Relaxed structures from a DFT study of the reaction Mg(C5H5)2(g) + H* → MgC5H5* + C5H6(g) (exchange with a surface group; the molecule's C atom bonds to the surface group's H atom, and the rest of the molecule stays on the surface) at a surface Ga atom on H-covered GaN(0001)

They can include metastable forms and reference structures, such as a clean host or a free molecule. Learned potentials proposed many of the starting structures, and made any amorphous part.

A slab (B3C10F9Ga48H28MgN48), relaxed in r2SCAN+rVV10 with the first 45 atoms held:
147
Lattice="11.0051 0 0 -5.5026 9.5307 0 0 0 30" pbc="T T F"
F 3.091 1.156 6
F 8.459 2.099 6
F -0.544 3.099 6
F -2.412 4.332 6
F 2.956 5.276 6
F 4.958 6.276 6
F 3.091 7.509 6
F -2.546 8.453 6
F -0.544 9.453 6
B 3.668 0 6.457
B -1.834 3.177 6.457
B 3.668 6.354 6.457
H 9.171 0 6.987
H 0.917 1.588 6.987
H 6.42 1.588 6.987
H 3.668 3.177 6.987
H 0.917 4.765 6.987
H 6.42 4.765 6.987
H -1.834 6.354 6.987
H -4.585 7.942 6.987
H 0.917 7.942 6.987
N 3.668 0 7.997
N 9.171 0 7.997
N 0.917 1.588 7.997
N 6.42 1.588 7.997
N -1.834 3.177 7.997
N 3.668 3.177 7.997
N 0.917 4.765 7.997
N 6.42 4.765 7.997
N -1.834 6.354 7.997
N 3.668 6.354 7.997
N -4.585 7.942 7.997
N 0.917 7.942 7.997
Ga 1.834 0 8.635
Ga 7.337 0 8.635
Ga -0.917 1.588 8.635
Ga 4.586 1.588 8.635
Ga 1.834 3.177 8.635
Ga 7.337 3.177 8.635
Ga -0.917 4.765 8.635
Ga 4.585 4.765 8.635
Ga -3.668 6.354 8.635
Ga 1.834 6.354 8.635
Ga -0.917 7.942 8.635
Ga 4.585 7.942 8.635
N 7.33 0 10.568
N -0.913 1.586 10.579
N 4.589 1.589 10.575
N 1.835 3.173 10.57
N 7.331 3.171 10.581
N -0.919 4.774 10.581
N 4.589 4.76 10.579
N -3.663 6.356 10.567
N 1.825 6.358 10.579
N -0.916 7.941 10.579
N 4.59 7.948 10.58
N -3.668 9.528 10.576
Ga 3.671 0.001 11.234
Ga 9.163 0.003 11.216
Ga 0.921 1.576 11.228
Ga 6.411 1.586 11.24
Ga -1.835 3.179 11.218
Ga 3.676 3.167 11.225
Ga 0.915 4.765 11.214
Ga 6.427 4.768 11.217
Ga -1.831 6.364 11.239
Ga 3.666 6.354 11.211
Ga -4.578 7.945 11.229
Ga 0.908 7.945 11.238
N 9.154 0.007 13.149
N 6.435 4.772 13.15
N 3.673 0.005 13.184
N 0.926 1.568 13.167
N 6.407 1.582 13.18
N -1.833 3.181 13.184
N 3.676 3.164 13.16
N 0.917 4.759 13.151
N -1.831 6.372 13.18
N 3.662 6.355 13.172
N -4.573 7.941 13.165
N 0.904 7.949 13.178
Ga 10.097 1.565 13.782
Ga 1.84 3.168 13.792
Ga 7.309 3.174 13.799
Ga 4.608 4.743 13.767
Ga -0.907 4.795 13.795
Ga -3.664 6.354 13.848
Ga 1.801 6.355 13.786
Ga 4.598 7.973 13.769
Ga 7.329 0 13.851
Ga 4.58 1.583 13.877
Ga -0.923 7.96 13.879
Ga -3.65 9.513 13.854
N 1.837 3.156 15.701
N 4.619 4.767 15.715
N 4.572 7.973 15.713
N 4.58 1.613 15.825
N 10.09 1.567 15.753
N 7.324 3.183 15.757
N -0.893 4.784 15.767
N 1.81 6.332 15.763
N -3.661 6.352 15.762
N -0.921 7.965 15.815
N -3.665 9.502 15.801
N 1.827 9.527 15.766
Ga 3.675 6.359 16.004
Ga -1.832 3.181 16.066
Ga 0.936 1.577 16.361
Ga 3.654 3.216 16.447
Ga 0.944 4.713 16.431
Ga 3.662 0.024 16.543
Ga 6.43 1.578 16.508
Ga 6.438 4.79 16.5
Ga -1.846 6.376 16.503
Ga 6.397 7.911 16.488
Ga 0.915 7.954 16.504
Ga 3.634 9.52 16.498
H 0.92 1.58 17.958
H 3.487 3.528 17.966
H 1.037 4.528 18.014
H 6.165 7.82 18.012
H 3.705 9.514 18.046
H 6.543 1.608 18.058
H 6.392 4.729 18.051
H -1.821 6.28 18.052
H 0.997 7.87 18.059
C 3.807 0.039 18.648
H -0.723 9.061 18.623
H 8.878 3.458 18.822
H 4.627 2.08 19.121
H -3.032 7.828 19.187
C 3.856 1.348 19.291
Mg 0.973 2.812 19.343
C -2.768 8.858 19.356
C -1.367 3.346 19.59
H -0.608 5.426 19.833
H 9.473 1.188 20.133
C 2.848 1.436 20.223
C -0.61 4.398 20.16
C 2.151 0.162 20.258
C -1.096 2.158 20.321
H -4.18 9.444 20.906
H 2.767 2.223 20.97
C 0.142 3.862 21.232
C -0.172 2.477 21.337
H 0.788 4.421 21.894
H 0.218 1.795 22.078

A slab (B3C10F9Ga48H28MgN48), relaxed in r2SCAN+rVV10 with the first 45 atoms held:
147
Lattice="11.0051 0 0 -5.5026 9.5307 0 0 0 30" pbc="T T F"
F 3.091 1.156 6
F 8.459 2.099 6
F -0.544 3.099 6
F -2.412 4.332 6
F 2.956 5.276 6
F 4.958 6.276 6
F 3.091 7.509 6
F -2.546 8.453 6
F -0.544 9.453 6
B 3.668 0 6.457
B -1.834 3.177 6.457
B 3.668 6.354 6.457
H 9.171 0 6.987
H 0.917 1.588 6.987
H 6.42 1.588 6.987
H 3.668 3.177 6.987
H 0.917 4.765 6.987
H 6.42 4.765 6.987
H -1.834 6.354 6.987
H -4.585 7.942 6.987
H 0.917 7.942 6.987
N 3.668 0 7.997
N 9.171 0 7.997
N 0.917 1.588 7.997
N 6.42 1.588 7.997
N -1.834 3.177 7.997
N 3.668 3.177 7.997
N 0.917 4.765 7.997
N 6.42 4.765 7.997
N -1.834 6.354 7.997
N 3.668 6.354 7.997
N -4.585 7.942 7.997
N 0.917 7.942 7.997
Ga 1.834 0 8.635
Ga 7.337 0 8.635
Ga -0.917 1.588 8.635
Ga 4.586 1.588 8.635
Ga 1.834 3.177 8.635
Ga 7.337 3.177 8.635
Ga -0.917 4.765 8.635
Ga 4.585 4.765 8.635
Ga -3.668 6.354 8.635
Ga 1.834 6.354 8.635
Ga -0.917 7.942 8.635
Ga 4.585 7.942 8.635
N -0.912 1.583 10.58
N 4.586 1.589 10.577
N 1.837 3.173 10.569
N 7.33 3.175 10.58
N -0.917 4.774 10.578
N 4.585 4.759 10.58
N -3.667 6.359 10.568
N 1.829 6.358 10.581
N -0.916 7.941 10.576
N 4.592 7.945 10.581
N -3.671 9.53 10.576
N 1.83 9.529 10.566
Ga 0.923 1.58 11.232
Ga 6.413 1.584 11.228
Ga -1.832 3.178 11.212
Ga 3.672 3.168 11.232
Ga 0.918 4.764 11.214
Ga 6.421 4.772 11.216
Ga -1.832 6.364 11.234
Ga 3.668 6.355 11.218
Ga -4.579 7.95 11.238
Ga 0.908 7.946 11.235
Ga -1.837 9.529 11.232
Ga 3.663 9.528 11.218
N 0.921 4.76 13.148
N 0.928 1.579 13.169
N 6.413 1.578 13.164
N -1.831 3.18 13.172
N 3.672 3.16 13.174
N 6.421 4.78 13.151
N -1.835 6.37 13.171
N 3.669 6.353 13.185
N -4.572 7.953 13.177
N 0.902 7.951 13.173
N -1.84 9.528 13.18
N 3.656 9.525 13.152
Ga 4.588 1.565 13.845
Ga 10.1 1.559 13.777
Ga 1.83 3.174 13.821
Ga 7.307 3.179 13.769
Ga 4.6 4.74 13.784
Ga -0.903 4.797 13.783
Ga -3.665 6.36 13.844
Ga 1.801 6.358 13.786
Ga 4.604 7.969 13.793
Ga 1.831 9.528 13.848
Ga 1.845 0.003 13.879
Ga -0.926 7.953 13.87
N 10.079 1.562 15.729
N 1.833 3.179 15.739
N 7.319 3.198 15.716
N -0.896 4.781 15.745
N 1.809 6.347 15.743
N 1.828 0.012 15.828
N 4.603 1.573 15.791
N 4.598 4.746 15.765
N -3.669 6.355 15.757
N -0.926 7.95 15.806
N 4.59 7.962 15.752
N 1.831 9.529 15.765
Ga -1.834 3.178 16.003
Ga 3.661 6.358 16.027
Ga 3.655 3.151 16.366
Ga 3.665 0.01 16.515
Ga 9.142 -0.001 16.503
Ga 0.899 1.615 16.484
Ga 6.45 1.594 16.477
Ga 0.93 4.746 16.489
Ga 6.448 4.787 16.491
Ga -1.847 6.354 16.488
Ga 6.425 7.926 16.502
Ga 0.915 7.952 16.495
H 0.752 1.798 18.016
H 6.572 1.756 18.013
H 3.645 3.071 17.971
H 6.418 4.71 18.04
H 0.936 4.751 18.039
H -1.845 6.265 18.045
H 1 7.856 18.045
H 9.201 0.002 18.055
H 6.343 7.834 18.052
H -1.853 8.275 18.51
C -1.845 9.368 18.644
H 3.683 6.191 18.966
H 1.479 0.088 19.16
H 5.837 0.056 19.184
C 2.502 0.33 19.388
C 4.814 0.313 19.4
Mg 3.66 3.218 19.799
C 3.677 5.562 19.848
H 1.501 5.33 20.27
H 5.849 5.293 20.269
C 2.928 1.062 20.467
C 4.389 1.054 20.473
C 2.524 5.123 20.545
C 4.823 5.103 20.545
H 2.291 1.464 21.246
H 5.024 1.452 21.255
C 2.959 4.397 21.683
C 4.376 4.385 21.683
H 5.009 3.931 22.432
H 2.319 3.953 22.432

A slab (B3C10F9Ga48H28MgN48), relaxed in r2SCAN+rVV10 with the first 45 atoms held:
147
Lattice="11.0051 0 0 -5.5026 9.5307 0 0 0 30" pbc="T T F"
F 3.091 1.156 6
F 8.459 2.099 6
F -0.544 3.099 6
F -2.412 4.332 6
F 2.956 5.276 6
F 4.958 6.276 6
F 3.091 7.509 6
F -2.546 8.453 6
F -0.544 9.453 6
B 3.668 0 6.457
B -1.834 3.177 6.457
B 3.668 6.354 6.457
H 9.171 0 6.987
H 0.917 1.588 6.987
H 6.42 1.588 6.987
H 3.668 3.177 6.987
H 0.917 4.765 6.987
H 6.42 4.765 6.987
H -1.834 6.354 6.987
H -4.585 7.942 6.987
H 0.917 7.942 6.987
N 3.668 0 7.997
N 9.171 0 7.997
N 0.917 1.588 7.997
N 6.42 1.588 7.997
N -1.834 3.177 7.997
N 3.668 3.177 7.997
N 0.917 4.765 7.997
N 6.42 4.765 7.997
N -1.834 6.354 7.997
N 3.668 6.354 7.997
N -4.585 7.942 7.997
N 0.917 7.942 7.997
Ga 1.834 0 8.635
Ga 7.337 0 8.635
Ga -0.917 1.588 8.635
Ga 4.586 1.588 8.635
Ga 1.834 3.177 8.635
Ga 7.337 3.177 8.635
Ga -0.917 4.765 8.635
Ga 4.585 4.765 8.635
Ga -3.668 6.354 8.635
Ga 1.834 6.354 8.635
Ga -0.917 7.942 8.635
Ga 4.585 7.942 8.635
N 4.587 1.596 10.578
N 10.087 1.581 10.579
N 1.835 3.182 10.567
N 7.332 3.18 10.581
N -0.911 4.768 10.581
N 4.586 4.765 10.578
N 1.833 6.354 10.578
N 7.332 6.354 10.566
N -0.911 7.937 10.58
N 4.586 7.944 10.578
N -3.676 9.528 10.58
N 1.837 9.527 10.568
Ga 3.669 0.001 11.211
Ga 0.916 1.593 11.215
Ga 6.423 1.585 11.216
Ga -1.833 3.176 11.219
Ga 3.67 3.185 11.229
Ga 0.923 4.773 11.233
Ga 6.412 4.768 11.231
Ga -1.839 6.352 11.216
Ga 3.667 6.355 11.234
Ga 0.924 7.937 11.233
Ga 6.412 7.939 11.231
Ga 3.671 9.523 11.234
N 0.917 1.601 13.148
N 3.67 0.002 13.172
N 6.427 1.579 13.15
N -1.832 3.175 13.184
N 3.667 3.188 13.167
N 0.93 4.775 13.174
N 6.409 4.773 13.169
N -1.848 6.349 13.15
N 3.665 6.357 13.189
N 0.929 7.938 13.172
N 6.41 7.934 13.17
N 3.67 9.515 13.173
Ga 1.804 0.004 13.772
Ga 4.603 1.615 13.78
Ga 10.102 1.557 13.795
Ga 1.835 3.18 13.837
Ga 7.306 3.177 13.784
Ga -0.9 4.791 13.788
Ga 4.581 4.77 13.848
Ga 7.332 6.353 13.845
Ga -0.905 7.914 13.776
Ga 1.839 9.529 13.845
Ga 1.837 6.358 13.864
Ga 4.586 7.937 13.861
N 1.814 0.023 15.721
N 4.61 1.599 15.741
N 1.834 3.177 15.749
N 7.315 3.167 15.741
N -0.911 4.786 15.749
N -0.928 7.914 15.727
N 7.343 0.003 15.757
N -0.902 1.566 15.76
N 4.582 4.761 15.793
N 7.332 6.35 15.763
N 1.822 6.365 15.823
N 4.6 7.945 15.815
Ga 9.171 3.173 16.015
Ga -1.837 9.529 16.002
Ga 3.669 6.362 16.396
Ga 0.934 1.611 16.496
Ga 6.439 1.565 16.501
Ga 3.653 3.16 16.465
Ga 0.92 4.742 16.49
Ga 6.428 4.769 16.482
Ga -1.863 6.353 16.497
Ga -4.552 7.949 16.485
Ga 0.899 7.98 16.486
Ga 3.651 9.527 16.517
H 0.931 1.575 18.05
H 3.657 3.085 18.027
H 0.854 4.655 18.044
H 6.485 4.666 18.035
H -4.376 8.088 18.017
H 0.716 8.113 18.019
H 9.155 0.038 18.071
H 6.413 1.617 18.053
H -1.809 6.349 18.051
H 3.648 5.001 18.349
C 3.659 6.052 18.66
H 1.482 6.401 19.103
H 5.847 6.362 19.096
C 4.825 6.634 19.299
C 2.508 6.654 19.306
C 2.959 7.595 20.224
C 4.396 7.584 20.218
H 2.345 2.773 20.549
H 5.027 2.793 20.571
H 5.034 8.236 20.796
H 2.336 8.257 20.807
Mg 3.664 5.442 20.931
C 2.966 3.282 21.271
C 4.385 3.293 21.283
C 2.512 4.067 22.362
C 4.809 4.083 22.383
H 1.48 4.245 22.629
H 5.833 4.275 22.668
C 3.651 4.565 23.051
H 3.639 5.172 23.944

A slab (B3C5F9Ga48H22MgN48), relaxed in r2SCAN+rVV10 with the first 45 atoms held:
136
Lattice="11.0051 0 0 -5.5026 9.5307 0 0 0 30" pbc="T T F"
F 3.091 1.156 6
F 8.459 2.099 6
F -0.544 3.099 6
F -2.412 4.332 6
F 2.956 5.276 6
F 4.958 6.276 6
F 3.091 7.509 6
F -2.546 8.453 6
F -0.544 9.453 6
B 3.668 0 6.457
B -1.834 3.177 6.457
B 3.668 6.354 6.457
H 9.171 0 6.987
H 0.917 1.588 6.987
H 6.42 1.588 6.987
H 3.668 3.177 6.987
H 0.917 4.765 6.987
H 6.42 4.765 6.987
H -1.834 6.354 6.987
H -4.585 7.942 6.987
H 0.917 7.942 6.987
N 3.668 0 7.997
N 9.171 0 7.997
N 0.917 1.588 7.997
N 6.42 1.588 7.997
N -1.834 3.177 7.997
N 3.668 3.177 7.997
N 0.917 4.765 7.997
N 6.42 4.765 7.997
N -1.834 6.354 7.997
N 3.668 6.354 7.997
N -4.585 7.942 7.997
N 0.917 7.942 7.997
Ga 1.834 0 8.635
Ga 7.337 0 8.635
Ga -0.917 1.588 8.635
Ga 4.586 1.588 8.635
Ga 1.834 3.177 8.635
Ga 7.337 3.177 8.635
Ga -0.917 4.765 8.635
Ga 4.585 4.765 8.635
Ga -3.668 6.354 8.635
Ga 1.834 6.354 8.635
Ga -0.917 7.942 8.635
Ga 4.585 7.942 8.635
N 1.831 0.002 10.581
N 7.336 0.007 10.566
N 4.593 1.592 10.581
N 10.087 1.586 10.576
N 1.831 3.176 10.57
N 7.333 3.177 10.578
N -0.918 4.768 10.576
N 4.594 4.758 10.578
N 7.337 6.347 10.568
N 1.83 6.353 10.58
N -0.92 7.937 10.58
N 4.587 7.948 10.58
Ga 3.672 0.005 11.223
Ga 9.169 0.006 11.229
Ga 0.906 1.587 11.229
Ga 6.425 1.598 11.242
Ga 3.669 3.176 11.218
Ga 9.168 3.177 11.228
Ga 0.907 4.765 11.225
Ga 6.425 4.757 11.242
Ga -1.835 6.348 11.232
Ga 3.675 6.348 11.212
Ga -4.58 7.937 11.214
Ga 0.916 7.951 11.212
N -4.574 7.931 13.148
N 0.916 7.961 13.144
N 3.674 0.01 13.192
N 9.162 0.006 13.165
N 0.896 1.587 13.169
N 6.433 1.603 13.182
N -1.835 3.179 13.178
N 3.662 3.174 13.152
N 0.904 4.765 13.164
N 6.43 4.753 13.183
N -1.839 6.343 13.171
N 3.68 6.342 13.175
Ga 1.814 6.369 13.747
Ga 7.332 0.007 13.846
Ga 4.608 1.628 13.819
Ga 10.063 1.592 13.847
Ga 1.834 3.173 13.808
Ga 4.603 4.722 13.815
Ga -0.93 4.759 13.847
Ga 7.334 6.347 13.848
Ga -0.905 7.916 13.79
Ga 4.605 7.965 13.771
Ga -3.694 9.526 13.777
Ga 7.355 3.179 13.883
N 1.809 3.169 15.719
N 1.83 6.395 15.7
N -0.907 7.932 15.749
N 4.617 7.942 15.717
N -3.686 9.519 15.749
N 7.328 0.003 15.761
N 4.599 1.631 15.787
N 10.051 1.569 15.796
N 7.366 3.183 15.824
N 4.586 4.715 15.787
N -0.919 4.779 15.799
N 7.332 6.35 15.762
Ga 3.679 0.017 16.029
Ga 3.685 6.342 16.008
Ga 0.937 4.793 16.313
Ga 0.889 1.584 16.351
Ga 6.445 1.588 16.516
Ga -1.807 3.18 16.521
Ga 6.431 4.77 16.511
Ga -1.861 6.368 16.495
Ga 6.427 7.908 16.499
Ga 0.926 7.974 16.491
Ga 3.644 9.486 16.481
Ga 3.629 3.164 16.679
H 1.237 4.88 17.888
H 0.916 1.612 17.966
H -1.87 6.456 18.047
H 0.907 7.867 18.043
H 3.675 9.243 18.007
H 6.405 1.557 18.073
H 6.386 4.812 18.069
H -4.601 7.984 18.05
Mg 1.79 3.191 18.612
H 8.264 3.865 18.636
C -1.785 3.325 18.677
H -0.538 5.133 19.143
H 8.509 1.256 19.211
C -0.698 4.077 19.288
C 9.234 2.036 19.368
C -0.71 1.981 20.222
C -0.032 3.26 20.189
H -0.428 1.137 20.836
H 0.693 3.608 20.924
